Relaxed point defects in Sc18Co8SiGeGa4 (P4/mmm)

Each is one defect in a periodic cell, named by the atoms that it adds and removes. Nearby atoms may have rearranged, and its site needn't be the most stable one. Unless it was free, the lattice is the bulk crystal's, which may come from another functional.

One Sc vacancy (Co16Ga8Ge2Sc35Si2, net moment 14.1 μB), relaxed in r2SCAN:
63
Lattice="6.4037 6.4037 0 -6.4037 6.4037 0 0 0 13.9191" pbc="T T T"
Sc -3.202 6.404 0
Sc 3.202 6.404 0
Ga 0 6.534 0
Ga -3.072 9.606 0
Sc 0 9.606 0
Ga 3.072 9.606 0
Ga 0 12.677 0
Sc -1.566 1.635 2.065
Sc 1.566 1.635 2.065
Sc -1.566 4.769 2.065
Sc 1.566 4.769 2.065
Sc -4.801 4.806 2.154
Sc 4.801 4.806 2.154
Sc -1.602 8.002 2.154
Sc 1.602 8.002 2.154
Co 0 3.202 3.641
Co -3.202 6.404 3.567
Co 3.202 6.404 3.567
Co 0 9.606 3.644
Co 0 0.025 3.691
Co -3.176 3.202 3.681
Co 3.176 3.202 3.681
Co 0 6.379 3.691
Sc -4.805 4.812 5.204
Sc -1.599 4.81 5.178
Sc 1.599 4.81 5.178
Sc 4.805 4.812 5.204
Sc -4.805 7.997 5.178
Sc -1.599 7.996 5.204
Sc 1.599 7.996 5.204
Sc 4.805 7.997 5.178
Si 0 0.016 6.96
Ge -3.186 3.202 6.96
Ga 0 3.202 6.96
Ge 3.186 3.202 6.96
Ga -3.202 6.404 6.96
Si 0 6.388 6.96
Ga 3.202 6.404 6.96
Ga 0 9.606 6.96
Sc -4.805 4.812 8.715
Sc -1.599 4.81 8.741
Sc 1.599 4.81 8.741
Sc 4.805 4.812 8.715
Sc -4.805 7.997 8.741
Sc -1.599 7.996 8.715
Sc 1.599 7.996 8.715
Sc 4.805 7.997 8.741
Co 0 0.025 10.228
Co -3.176 3.202 10.238
Co 3.176 3.202 10.238
Co 0 6.379 10.228
Co 0 3.202 10.278
Co 0 9.606 10.275
Co -3.202 6.404 10.352
Co 3.202 6.404 10.352
Sc -4.801 4.806 11.765
Sc 4.801 4.806 11.765
Sc -1.602 8.002 11.765
Sc 1.602 8.002 11.765
Sc -1.566 1.635 11.854
Sc 1.566 1.635 11.854
Sc -1.566 4.769 11.854
Sc 1.566 4.769 11.854
